Relaxed structures from a DFT study of a Ge dangling bond (backed by three Ge) near the interface of HfO2 on Ge(001)

They can include metastable forms and reference structures, such as a clean host or a free molecule. Learned potentials proposed many of the starting structures, and made any amorphous part.

A periodic cell (Ge176H7Hf74O172, charge +1), relaxed in HSE06:
429
Lattice="11.3521 11.3521 0 -11.3521 11.3521 0 -0.0988 -0.4446 27.7928" pbc="T T T"
Ge -0.275 8.827 0.416
Ge -0.29 20.179 0.391
Ge 0.397 2.462 0.49
Ge -3.161 5.546 0.514
Ge -5.463 7.973 0.487
Ge 5.91 8.008 0.476
Ge 0.416 13.822 0.489
Ge -3.147 16.927 0.5
Ge -8.69 11.376 0.592
Ge 2.711 11.412 0.592
Ge 8.753 11.364 0.641
Ge 3.204 5.175 0.72
Ge -2.587 11.351 0.654
Ge 5.137 14.616 0.659
Ge 3.337 16.385 0.67
Ge -6.343 14.714 1.02
Ge -1.513 7.058 1.661
Ge -4.239 9.8 1.71
Ge 7.106 9.829 1.722
Ge -1.493 18.408 1.668
Ge 1.311 9.929 1.94
Ge 4.229 12.747 1.931
Ge -1.254 1.41 2.049
Ge 1.442 4.105 1.979
Ge 4.255 6.995 1.959
Ge -7.127 12.65 1.964
Ge -1.226 12.748 2.045
Ge 1.51 15.448 1.959
Ge 6.968 15.482 2.033
Ge 4.254 18.265 1.954
Ge 1.295 21.24 1.952
Ge -4.295 15.476 2.062
Ge -0.03 16.967 3.149
Ge -0.073 5.639 3.172
Ge -2.845 8.427 3.25
Ge -5.63 11.199 3.236
Ge 5.683 11.248 3.208
Ge -2.842 19.786 3.236
Ge 2.775 8.458 3.27
Ge 8.515 14.12 3.347
Ge 2.796 19.767 3.252
Ge -2.791 14.082 3.38
Ge 5.631 5.611 3.458
Ge -11.333 11.268 3.49
Ge 0.031 11.268 3.507
Ge 2.816 14.036 3.462
Ge -8.537 14.076 3.464
Ge 5.67 16.962 3.471
Ge -1.435 4.243 4.715
Ge 1.372 6.994 4.661
Ge -7.105 9.831 4.683
Ge 4.248 9.863 4.681
Ge -4.24 12.616 4.709
Ge 7.106 12.626 4.694
Ge -1.401 15.595 4.716
Ge 1.381 18.335 4.659
Ge -4.241 7.061 4.774
Ge -1.461 9.811 4.76
Ge -7.113 15.507 4.836
Ge 4.242 15.499 4.809
Ge -4.23 18.411 4.758
Ge -1.462 21.163 4.759
Ge -9.918 12.659 4.894
Ge 1.435 12.672 4.905
Ge 2.781 5.607 6.144
Ge -0.015 8.39 6.138
Ge 5.649 8.454 6.146
Ge -5.647 14.055 6.149
Ge 5.7 14.06 6.144
Ge 2.795 16.944 6.134
Ge -0.01 19.737 6.127
Ge -0.024 2.805 6.176
Ge -2.834 5.632 6.183
Ge -5.694 8.45 6.165
Ge -8.463 11.224 6.211
Ge -2.856 11.243 6.175
Ge 2.882 11.233 6.222
Ge 8.488 11.249 6.16
Ge -0.019 14.149 6.195
Ge -2.826 16.976 6.169
Ge -7.143 7.011 7.55
Ge 4.211 7.02 7.549
Ge -1.448 1.338 7.565
Ge -4.257 4.16 7.553
Ge 1.411 4.202 7.598
Ge -1.41 7.017 7.616
Ge 1.407 9.799 7.564
Ge -4.271 9.855 7.598
Ge 7.084 9.852 7.586
Ge -7.053 12.672 7.61
Ge -1.45 12.694 7.577
Ge 4.303 12.677 7.611
Ge -4.252 15.514 7.551
Ge 1.419 15.556 7.601
Ge -1.408 18.37 7.609
Ge 1.406 21.148 7.558
Ge -5.715 5.576 8.946
Ge 5.638 5.579 8.941
Ge -0.015 -0.113 8.952
Ge -2.835 2.779 8.999
Ge 2.851 2.765 8.984
Ge 0.001 5.598 9.031
Ge -8.552 8.396 9.009
Ge 2.798 8.4 9.013
Ge -2.826 8.465 9.017
Ge 8.527 8.464 9.01
Ge -0.015 11.24 8.959
Ge -5.657 11.254 9.039
Ge 5.695 11.251 9.033
Ge -2.838 14.131 9.005
Ge 2.856 14.118 8.989
Ge 0.003 16.95 9.027
Ge 1.408 1.312 10.329
Ge -4.286 7.006 10.326
Ge 7.068 7.007 10.322
Ge 1.41 12.666 10.332
Ge -1.382 4.156 10.432
Ge 4.238 4.202 10.437
Ge -7.125 9.823 10.386
Ge 4.229 9.825 10.387
Ge -4.235 12.7 10.42
Ge 7.122 12.695 10.414
Ge -1.38 15.512 10.432
Ge 4.239 15.554 10.442
Ge 1.373 7.021 10.48
Ge -1.398 9.871 10.48
Ge 9.955 9.87 10.476
Ge 1.371 18.376 10.479
Ge -2.819 5.664 11.735
Ge -2.818 17.018 11.734
Ge 0.038 2.668 11.819
Ge -5.72 8.371 11.761
Ge 5.634 8.371 11.759
Ge -8.555 11.261 11.757
Ge 2.799 11.263 11.759
Ge 0.038 14.022 11.819
Ge -5.675 14.1 11.812
Ge 5.68 14.096 11.81
Ge 2.75 5.567 11.885
Ge -2.774 11.364 11.882
Ge 8.581 11.363 11.88
Ge 2.75 16.921 11.887
Ge 0.004 8.456 11.97
Ge 0.004 19.808 11.969
Ge -4.074 4.082 13.101
Ge -4.304 9.901 13.067
Ge 7.051 9.9 13.064
Ge -4.075 15.437 13.101
Ge -7.154 6.977 13.246
Ge 4.199 6.975 13.242
Ge -7.192 12.715 13.162
Ge 4.163 12.716 13.164
Ge 1.329 4.131 13.302
Ge -1.456 6.996 13.341
Ge -9.884 9.922 13.337
Ge 1.468 9.922 13.337
Ge 1.328 15.486 13.302
Ge -1.457 18.349 13.34
Ge -1.314 1.339 13.413
Ge -1.316 12.692 13.412
Ge -5.438 5.635 14.293
Ge -5.439 16.989 14.293
Ge -5.852 11.166 14.428
Ge 5.504 11.165 14.426
Ge -0.543 5.084 14.526
Ge -3.16 8.358 14.543
Ge 8.192 8.357 14.542
Ge -0.545 16.437 14.527
Ge -2.257 3.29 14.579
Ge -8.179 8.732 14.637
Ge 3.177 8.733 14.63
Ge -2.259 14.643 14.577
Ge 2.615 2.53 14.686
O -4.568 7.207 14.688
O 6.781 7.21 14.688
Ge 2.614 13.884 14.687
Ge 0.262 0.078 14.91
Ge 0.259 11.431 14.91
O -6.994 10.013 15.212
O 4.365 10.007 15.209
O 1.476 1.329 15.514
O 1.473 12.683 15.511
H -5.036 11.821 15.556
H 6.323 11.817 15.553
O -5.481 5.186 15.998
H -0.097 5.337 15.954
O -5.484 16.539 15.997
H -0.099 16.689 15.956
O -7.839 14.191 16.124
O 3.506 14.189 16.131
O 2.589 8.445 16.226
O -3.359 8.804 16.245
O 7.995 8.804 16.243
O 2.586 19.798 16.233
O -2.705 3.018 16.264
O -0.465 10.773 16.332
O 10.892 10.77 16.331
O -2.706 14.368 16.261
O 2.999 5.623 16.363
O 2.997 16.977 16.372
O -2.891 5.933 16.669
O -2.892 17.284 16.669
Hf -4.78 7.106 16.845
Hf 6.572 7.106 16.845
O 0.015 7.889 17.005
O 0.008 19.242 17.01
O -6.382 8.092 17.144
O 4.968 8.086 17.152
O -7.037 11.893 17.341
O 4.313 11.89 17.335
Hf 1.816 6.89 17.424
Hf 1.811 18.242 17.43
Hf -3.889 4.173 17.456
Hf 4.012 9.811 17.548
O -9.281 10.641 17.535
O 2.07 10.642 17.522
O -3.279 11.837 17.504
O 8.073 11.841 17.503
O -5.597 14.374 17.506
O 5.754 14.374 17.508
Hf -3.887 15.525 17.455
Hf 3.957 4.385 17.555
Hf -7.336 9.814 17.551
Hf 3.952 15.736 17.564
Hf -8.945 12.649 17.726
Hf 2.406 12.651 17.721
O 0.242 5.625 17.911
O 0.238 16.976 17.912
Hf 0.239 9.69 18.039
Hf -5.153 12.455 17.976
Hf 6.196 12.451 17.967
Hf 0.237 21.042 18.043
O 2.185 3.318 18.113
O 2.178 14.671 18.118
Hf -1.537 6.696 18.169
Hf -3.196 9.807 18.162
Hf 8.158 9.809 18.157
O -5.265 10.287 18.207
O 6.09 10.285 18.201
Hf -1.539 18.05 18.174
O -5.543 5.626 18.345
O 5.815 5.623 18.344
Hf -1.638 1.536 18.534
O -3.785 7.708 18.521
O 7.574 7.706 18.518
Hf -1.639 12.883 18.534
O 0.477 1.205 18.579
O 0.474 12.552 18.575
O -1.517 8.603 18.775
O -1.516 19.957 18.792
O 2.778 5.66 18.895
O 1.846 8.313 18.889
O -1.514 10.878 18.882
O 9.842 10.881 18.868
O 2.771 17.014 18.903
O 1.832 19.663 18.901
O -0.921 3.467 18.968
O -3.064 5.25 18.958
O -3.341 14.056 18.958
O 8.013 14.06 18.961
O -0.921 14.814 18.968
O -3.058 16.599 18.957
Hf 0.881 4.258 19.287
Hf 0.877 15.614 19.294
O -7.418 9.863 19.564
O 3.937 9.87 19.56
O -8.487 12.47 19.759
O 2.864 12.471 19.753
Hf -4.6 6.438 19.921
O -5.626 12.324 19.869
O 5.729 12.323 19.86
O -7.122 15.112 19.875
O 4.226 15.115 19.871
Hf -4.596 17.788 19.919
O 0.613 10.215 20.042
O -3.631 10.18 20.137
O 7.728 10.18 20.13
O 0.599 21.569 20.053
O -1.141 6.131 20.168
O -1.134 17.475 20.171
Hf -2.313 4.033 20.456
O -5.4 8.163 20.526
O 5.95 8.161 20.516
Hf -2.309 15.38 20.456
O -1.303 1.371 20.611
Hf -5.636 10.241 20.566
Hf 5.722 10.239 20.56
O -1.309 12.724 20.614
Hf 0.98 0.851 20.662
Hf -8.951 9.099 20.746
Hf 2.406 9.1 20.738
Hf 0.981 12.201 20.655
O 1.236 2.873 20.825
Hf 3.384 5.435 20.849
O 1.232 14.223 20.828
Hf -6.943 13.442 20.904
Hf 4.411 13.44 20.897
Hf 3.381 16.786 20.855
O 1.225 5.439 21.006
Hf -1.823 10.428 20.992
Hf 9.542 10.42 20.98
O 1.225 16.791 21.017
O -3.534 5.438 21.323
O 3.333 7.358 21.335
O -3.526 16.791 21.32
O 3.332 18.71 21.34
O -6.006 5.786 21.468
O 5.35 5.784 21.465
O -0.918 3.921 21.907
Hf -0.391 6.758 21.921
O -1.822 8.594 21.906
O -0.918 15.265 21.912
Hf -0.384 18.104 21.926
O -1.819 19.946 21.906
O -3.305 3.028 22.046
O -7.183 9.556 22.031
O 4.17 9.556 22.022
O -9.343 10.839 21.994
O 2.01 10.84 21.989
O -3.306 14.378 22.043
O 0.885 8.326 22.117
O 0.886 19.677 22.13
O -5.929 11.674 22.231
O 5.42 11.675 22.218
Hf -6.201 7.764 22.401
Hf 5.151 7.767 22.395
O -0.444 11.23 22.353
O 10.905 11.229 22.357
O -2.995 11.513 22.381
O 8.361 11.51 22.367
O 3.027 4.399 22.535
O -8.145 13.101 22.485
O 3.21 13.103 22.478
O -6.023 14.5 22.513
O 5.327 14.502 22.496
O 3.024 15.747 22.539
Hf 0.998 3.905 22.611
Hf 0.999 15.25 22.622
Hf -1.695 1.861 22.736
O -4.608 9.22 22.747
O 6.744 9.225 22.729
Hf -1.691 13.214 22.741
Hf -4.597 4.505 22.759
Hf -4.588 15.855 22.753
O -1.825 6.451 23.348
Hf -7.711 11.229 23.293
Hf 3.642 11.228 23.287
O -1.827 17.807 23.345
O 0.342 2.068 23.381
O -4.599 6.697 23.373
O 6.754 6.709 23.364
Hf 0.604 9.881 23.434
O 0.343 13.417 23.395
Hf 0.598 21.235 23.443
O 0.631 5.742 23.511
O 0.62 17.079 23.523
Hf -2.974 8.21 23.645
Hf 8.377 8.217 23.639
Hf 6.791 11.164 23.732
Hf -4.563 11.156 23.751
Hf -7.51 14.572 23.975
Hf 3.846 14.562 23.971
O -6.755 7.499 24.335
O 4.595 7.492 24.328
O -8.919 9.872 24.306
O 2.44 9.858 24.291
O -1.81 3.416 24.423
O -1.016 9.064 24.428
O -1.818 14.761 24.423
O -1.024 20.428 24.433
O -6.361 10.438 24.628
O 4.994 10.434 24.617
O -2.016 12.332 24.625
O 9.294 12.351 24.618
O 1.85 3.711 24.657
O -3.973 4.549 24.722
O 6.721 12.974 24.749
O 1.859 15.053 24.669
O -3.977 15.93 24.706
O 4.87 4.722 24.814
O -4.595 12.956 24.802
O 4.883 16.081 24.776
O -3.366 9.897 24.893
O 7.974 9.901 24.884
O -8.258 12.774 24.924
O 3.095 12.757 24.912
Hf -1.995 16.745 25.04
Hf -1.991 5.392 25.053
O -11.059 11.221 25.129
O 0.311 11.201 25.128
Hf 1.12 1.74 25.216
Hf 1.124 13.077 25.229
Hf -5.277 6.307 25.284
Hf 6.077 6.309 25.271
Hf 1.436 5.744 25.42
Hf 1.433 17.084 25.444
O -3.235 7.006 25.457
O -3.234 18.362 25.46
Hf -7.684 8.869 25.557
Hf 3.677 8.877 25.553
Hf -1.616 10.622 25.584
Hf 9.714 10.645 25.576
Hf 8.249 13.805 25.623
O 2.189 7.523 25.701
Hf -3.046 13.76 25.655
O 2.174 18.879 25.691
O -0.358 5.753 26.146
O -0.373 17.095 26.154
O 5.25 7.826 26.644
O -0.15 2.467 26.664
O -6.118 7.816 26.654
O -0.182 13.795 26.663
O -2.724 4.13 26.947
O 2.577 4.934 26.909
H 0.315 8.021 26.904
O 2.567 16.317 26.93
H 0.307 19.382 26.88
O -2.827 11.93 27.002
O 8.507 11.937 26.989
H 5.504 13.776 27.038
O -2.744 15.473 26.954
O 3.39 9.94 27.246
O -7.961 9.945 27.253
O -4.644 6.073 27.621
O -1.488 9.757 27.584
O 9.856 9.767 27.576
O -9.785 12.227 27.623
O 1.574 12.233 27.598
O -4.65 17.43 27.641

A periodic cell (Ge176H7Hf74O172, net moment 1 μB), relaxed in HSE06:
429
Lattice="11.3521 11.3521 0 -11.3521 11.3521 0 -0.0988 -0.4446 27.7928" pbc="T T T"
Ge -0.28 8.831 0.414
Ge -0.282 20.184 0.412
Ge 0.409 2.468 0.495
Ge -3.161 5.547 0.515
Ge -5.46 7.978 0.489
Ge 5.894 7.984 0.489
Ge 0.414 13.825 0.495
Ge -3.163 16.897 0.52
Ge -8.645 11.41 0.604
Ge 2.706 11.411 0.598
Ge -6.216 14.614 0.606
Ge 3.318 5.049 0.679
Ge -2.595 11.356 0.654
Ge 8.754 11.359 0.652
Ge 5.134 14.617 0.667
Ge 3.335 16.388 0.676
Ge -1.508 7.054 1.662
Ge -4.25 9.812 1.716
Ge 7.101 9.817 1.717
Ge -1.507 18.406 1.661
Ge 1.312 9.921 1.943
Ge -7.104 12.748 1.92
Ge 4.228 12.745 1.936
Ge 1.31 21.271 1.942
Ge -1.245 1.409 2.048
Ge 1.494 4.099 1.965
Ge 4.249 6.931 1.95
Ge -1.24 12.76 2.046
Ge -4.384 15.456 2.022
Ge 1.505 15.454 1.965
Ge 6.969 15.482 2.036
Ge 4.251 18.273 1.954
Ge -0.041 16.977 3.148
Ge -0.046 5.624 3.151
Ge -2.847 8.429 3.244
Ge -5.663 11.238 3.203
Ge 5.686 11.241 3.206
Ge -2.846 19.782 3.241
Ge 2.789 19.781 3.248
Ge -2.832 2.765 3.345
Ge 2.788 8.432 3.251
Ge -2.826 14.113 3.344
Ge -5.684 5.614 3.469
Ge -11.33 11.269 3.497
Ge 0.025 11.271 3.499
Ge -8.533 14.04 3.454
Ge 2.813 14.038 3.463
Ge -5.69 16.958 3.454
Ge -1.424 4.244 4.704
Ge 1.377 6.988 4.653
Ge -7.106 9.851 4.668
Ge 4.245 9.853 4.671
Ge -4.245 12.623 4.688
Ge 7.105 12.626 4.69
Ge -1.419 15.597 4.701
Ge 1.378 18.341 4.654
Ge -4.242 7.066 4.771
Ge 7.109 7.061 4.761
Ge -1.462 9.813 4.756
Ge -7.11 15.499 4.803
Ge 4.241 15.502 4.808
Ge -1.464 21.164 4.756
Ge -9.922 12.671 4.896
Ge 1.428 12.674 4.903
Ge 2.791 5.595 6.127
Ge -0.013 8.387 6.127
Ge 5.651 8.459 6.149
Ge -5.651 14.058 6.137
Ge 5.7 14.06 6.14
Ge 2.79 16.949 6.13
Ge -0.013 19.74 6.126
Ge -0.03 2.803 6.179
Ge -2.83 5.632 6.171
Ge -5.701 8.463 6.153
Ge -8.472 11.228 6.208
Ge 2.88 11.229 6.212
Ge -2.864 11.251 6.16
Ge 8.488 11.251 6.159
Ge -0.031 14.155 6.183
Ge -2.83 16.984 6.166
Ge -4.256 4.163 7.546
Ge -7.144 7.019 7.542
Ge 4.209 7.017 7.539
Ge -4.255 15.514 7.543
Ge -1.454 1.343 7.566
Ge 1.412 4.205 7.59
Ge -1.409 7.018 7.609
Ge -9.946 9.797 7.556
Ge 1.406 9.797 7.557
Ge -4.273 9.861 7.588
Ge 7.079 9.859 7.586
Ge -7.053 12.675 7.601
Ge -1.455 12.695 7.568
Ge 4.299 12.675 7.604
Ge 1.412 15.558 7.592
Ge -1.41 18.37 7.607
Ge -0.018 -0.111 8.949
Ge -5.716 5.58 8.937
Ge 5.637 5.579 8.934
Ge -0.018 11.241 8.95
Ge -2.841 2.781 9
Ge 2.85 2.766 8.978
Ge 0.003 5.599 9.025
Ge -8.555 8.398 9.007
Ge 2.797 8.396 9.006
Ge -2.827 8.468 9.007
Ge 8.525 8.467 9.005
Ge -5.66 11.257 9.033
Ge 5.692 11.256 9.033
Ge -2.842 14.133 9
Ge 2.85 14.119 8.98
Ge 0.002 16.952 9.025
Ge 1.407 1.314 10.325
Ge -4.286 7.01 10.318
Ge 7.066 7.009 10.317
Ge 1.407 12.666 10.326
Ge -1.382 4.159 10.428
Ge 4.236 4.203 10.431
Ge -7.126 9.826 10.383
Ge 4.226 9.825 10.382
Ge -4.237 12.701 10.416
Ge 7.116 12.7 10.415
Ge -1.382 15.511 10.428
Ge 4.236 15.556 10.433
Ge 1.371 7.023 10.478
Ge -1.4 9.872 10.474
Ge 9.953 9.872 10.473
Ge 1.371 18.376 10.478
Ge -2.82 5.668 11.73
Ge -2.82 17.02 11.729
Ge 0.037 2.669 11.817
Ge -5.72 8.373 11.756
Ge 5.632 8.372 11.756
Ge -8.556 11.264 11.755
Ge 2.795 11.263 11.755
Ge 0.036 14.021 11.817
Ge -5.679 14.101 11.808
Ge 5.674 14.101 11.808
Ge 2.75 5.567 11.883
Ge -2.775 11.365 11.878
Ge 8.578 11.365 11.877
Ge 2.749 16.921 11.883
Ge 0.002 8.458 11.967
Ge 0.003 19.811 11.967
Ge -4.077 4.087 13.096
Ge -4.304 9.902 13.064
Ge 7.049 9.901 13.063
Ge -4.077 15.439 13.095
Ge -7.154 6.978 13.241
Ge 4.199 6.976 13.241
Ge -7.194 12.717 13.163
Ge 4.158 12.716 13.162
Ge 1.328 4.131 13.301
Ge -1.458 6.998 13.338
Ge -9.886 9.925 13.337
Ge 1.466 9.923 13.337
Ge 1.327 15.484 13.3
Ge -1.458 18.351 13.337
Ge -1.317 1.34 13.411
Ge -1.318 12.692 13.411
Ge -5.44 5.637 14.293
Ge -5.438 16.989 14.293
Ge -5.851 11.167 14.426
Ge 5.501 11.166 14.425
Ge -0.546 5.085 14.523
Ge -3.162 8.359 14.543
Ge 8.191 8.359 14.542
Ge -0.547 16.437 14.522
Ge -2.263 3.293 14.572
Ge -8.177 8.735 14.632
Ge 3.176 8.733 14.63
Ge -2.263 14.645 14.571
Ge 2.612 2.53 14.69
O -4.571 7.209 14.69
O 6.782 7.21 14.69
Ge 2.612 13.882 14.688
Ge 0.258 0.078 14.913
Ge 0.257 11.43 14.912
O -6.988 10.01 15.213
O 4.364 10.008 15.211
O 1.472 1.33 15.517
O 1.471 12.682 15.515
H -5.033 11.821 15.555
H 6.32 11.819 15.553
O -5.481 5.187 15.998
H -0.101 5.335 15.952
O -5.479 16.538 15.997
H -0.101 16.688 15.951
O -7.844 14.188 16.131
O 3.508 14.188 16.129
O -8.762 8.443 16.228
O 2.593 8.441 16.228
O -3.362 8.806 16.244
O 7.993 8.805 16.244
O -2.716 3.021 16.256
O -0.463 10.769 16.335
O 10.89 10.769 16.335
O -2.717 14.373 16.253
O 3.003 5.619 16.37
O 3.001 16.972 16.369
O -2.889 5.933 16.672
O -2.889 17.285 16.671
Hf -4.779 7.106 16.847
Hf 6.575 7.105 16.845
O 0.022 7.885 17.005
O 0.019 19.238 17.006
O -6.385 8.084 17.155
O 4.969 8.084 17.154
O -7.036 11.892 17.343
O 4.315 11.891 17.34
Hf 1.82 6.887 17.428
Hf 1.818 18.24 17.427
Hf -3.889 4.172 17.459
Hf 4.016 9.81 17.549
O -9.279 10.64 17.528
O 2.073 10.639 17.524
O -3.273 11.838 17.511
O 8.079 11.838 17.51
O -5.598 14.372 17.51
O 5.754 14.371 17.508
Hf -3.889 15.524 17.457
Hf 3.956 4.38 17.564
Hf -7.335 9.811 17.551
Hf 3.956 15.733 17.561
Hf -8.944 12.648 17.73
Hf 2.407 12.647 17.726
O 0.245 5.621 17.914
O 0.244 16.973 17.912
Hf 0.242 9.686 18.042
Hf 6.2 12.45 17.972
Hf -5.152 12.451 17.977
Hf 0.242 21.039 18.044
O 2.184 3.316 18.122
O 2.182 14.668 18.118
Hf -1.533 6.689 18.171
Hf -3.192 9.806 18.164
Hf 8.161 9.806 18.163
O -5.262 10.286 18.199
O 6.091 10.285 18.198
Hf -1.533 18.043 18.172
O -5.537 5.621 18.346
O 5.816 5.621 18.346
Hf -1.636 1.53 18.547
O -3.784 7.708 18.523
O 7.57 7.707 18.521
Hf -1.637 12.881 18.546
O 0.476 1.201 18.582
O 0.475 12.551 18.579
O -1.515 8.599 18.767
O -1.514 19.951 18.774
O 2.779 5.658 18.903
O 1.846 8.308 18.893
O -1.511 10.875 18.893
O 9.842 10.875 18.889
O 2.777 17.011 18.9
O 1.845 19.661 18.895
O -0.92 3.464 18.972
O -3.059 5.249 18.96
O -3.34 14.058 18.959
O 8.013 14.059 18.96
O -0.92 14.815 18.97
O -3.058 16.601 18.959
Hf 0.88 4.257 19.296
Hf 0.88 15.609 19.294
O -7.415 9.865 19.564
O 3.937 9.866 19.562
O -8.485 12.47 19.762
O 2.865 12.469 19.757
Hf -4.598 6.437 19.923
O -5.624 12.321 19.869
O 5.728 12.32 19.864
O -7.12 15.109 19.881
O 4.229 15.11 19.873
Hf -4.598 17.789 19.921
O 0.623 10.214 20.041
O 0.619 21.567 20.044
O -3.633 10.178 20.136
O 7.721 10.177 20.135
O -1.135 6.126 20.172
O -1.134 17.475 20.172
Hf -2.31 4.033 20.462
O -5.404 8.161 20.523
O 5.948 8.16 20.52
Hf -2.307 15.386 20.46
O -1.307 1.374 20.62
Hf -5.636 10.239 20.572
Hf 5.717 10.238 20.568
O -1.31 12.728 20.62
Hf 0.981 0.846 20.666
Hf -8.947 9.099 20.745
Hf 2.406 9.098 20.744
Hf 0.981 12.197 20.662
O 1.232 2.869 20.831
O 1.229 14.22 20.829
Hf 3.384 5.431 20.858
Hf -6.939 13.439 20.913
Hf 4.412 13.439 20.903
Hf 3.383 16.785 20.853
O 1.228 5.436 21.014
Hf -1.831 10.434 21.004
Hf 9.527 10.427 21
O 1.228 16.787 21.012
O -3.53 5.441 21.325
O 3.333 7.354 21.341
O -3.525 16.796 21.322
O 3.332 18.707 21.341
O -6.004 5.783 21.468
O 5.351 5.783 21.468
O -0.916 3.918 21.915
Hf -0.384 6.75 21.93
O -1.823 8.599 21.907
O -0.917 15.273 21.917
Hf -0.384 18.099 21.932
O -1.823 19.946 21.909
O -3.306 3.031 22.046
O -7.184 9.556 22.03
O 4.17 9.555 22.028
O -9.341 10.838 21.995
O 2.011 10.838 21.992
O -3.307 14.384 22.041
O 0.885 8.325 22.124
O 0.884 19.676 22.125
O -5.934 11.677 22.229
O 5.42 11.674 22.223
Hf -6.203 7.765 22.402
Hf 5.152 7.764 22.402
O -0.441 11.232 22.355
O 10.91 11.228 22.356
O -2.997 11.518 22.379
O 8.358 11.514 22.376
O 3.028 4.395 22.543
O -8.147 13.103 22.487
O 3.206 13.101 22.48
O -6.023 14.504 22.516
O 5.33 14.498 22.503
O 3.028 15.742 22.533
Hf 1.002 3.898 22.625
Hf 1.003 15.25 22.623
O -4.61 9.227 22.736
O 6.744 9.222 22.735
Hf -1.695 1.869 22.75
Hf -4.596 4.507 22.76
Hf -1.696 13.223 22.753
Hf -4.59 15.86 22.757
O -1.826 6.453 23.349
Hf -7.714 11.23 23.299
Hf 3.641 11.23 23.294
O 0.339 2.068 23.4
O -4.599 6.706 23.368
O 6.752 6.703 23.37
Hf 0.601 9.881 23.442
O 0.337 13.424 23.404
O -1.822 17.801 23.355
Hf 0.6 21.231 23.444
O 0.627 5.729 23.516
O 0.636 17.083 23.517
Hf -2.977 8.212 23.644
Hf 8.377 8.208 23.648
Hf 6.787 11.157 23.746
Hf -4.568 11.158 23.752
Hf -7.508 14.568 23.988
Hf 3.847 14.565 23.975
O -6.755 7.5 24.334
O 4.597 7.497 24.333
O -8.916 9.865 24.3
O 2.437 9.869 24.298
O -1.826 3.409 24.425
O -1.021 9.07 24.43
O -1.835 14.76 24.425
O -1.021 20.421 24.432
O -6.36 10.438 24.625
O 4.994 10.437 24.622
O -2.04 12.339 24.628
O 9.315 12.34 24.627
O 1.857 3.703 24.672
O -3.983 4.569 24.716
O 1.862 15.053 24.666
O -3.991 15.922 24.714
O 4.857 4.732 24.816
O -4.617 12.963 24.78
O 6.74 12.965 24.764
O 4.873 16.086 24.78
O -3.373 9.898 24.89
O 7.979 9.897 24.888
O -8.257 12.761 24.922
O 3.1 12.76 24.916
Hf -2.001 5.391 25.054
O -11.052 11.208 25.13
O 0.3 11.21 25.129
Hf -2.004 16.74 25.062
Hf 1.122 1.728 25.237
Hf 1.126 13.079 25.237
Hf -5.278 6.311 25.283
Hf 6.071 6.308 25.287
Hf 1.431 5.74 25.442
Hf 1.439 17.084 25.445
O -3.237 7.014 25.455
O -3.238 18.364 25.458
Hf -7.685 8.87 25.566
Hf 3.668 8.871 25.561
Hf -1.627 10.631 25.586
Hf 9.724 10.632 25.586
Hf 8.271 13.777 25.649
O 2.172 7.533 25.683
Hf -3.082 13.772 25.656
O 2.178 18.876 25.692
O -0.375 5.754 26.145
O -0.368 17.094 26.147
O -0.17 2.453 26.667
O -6.117 7.818 26.654
O 5.234 7.819 26.654
O -0.165 13.809 26.666
O -2.732 4.128 26.945
O 2.535 4.982 26.947
H 0.309 8.026 26.901
O -2.733 15.485 26.943
O 2.567 16.312 26.932
H 0.301 19.377 26.896
O -2.838 11.932 26.997
O 8.511 11.933 26.994
H 5.5 13.776 27.045
O -7.974 9.941 27.248
O 3.381 9.945 27.244
O -4.643 6.076 27.62
O -1.493 9.763 27.582
O 9.857 9.765 27.582
O -9.785 12.229 27.607
O 1.571 12.233 27.601
O -4.64 17.433 27.627
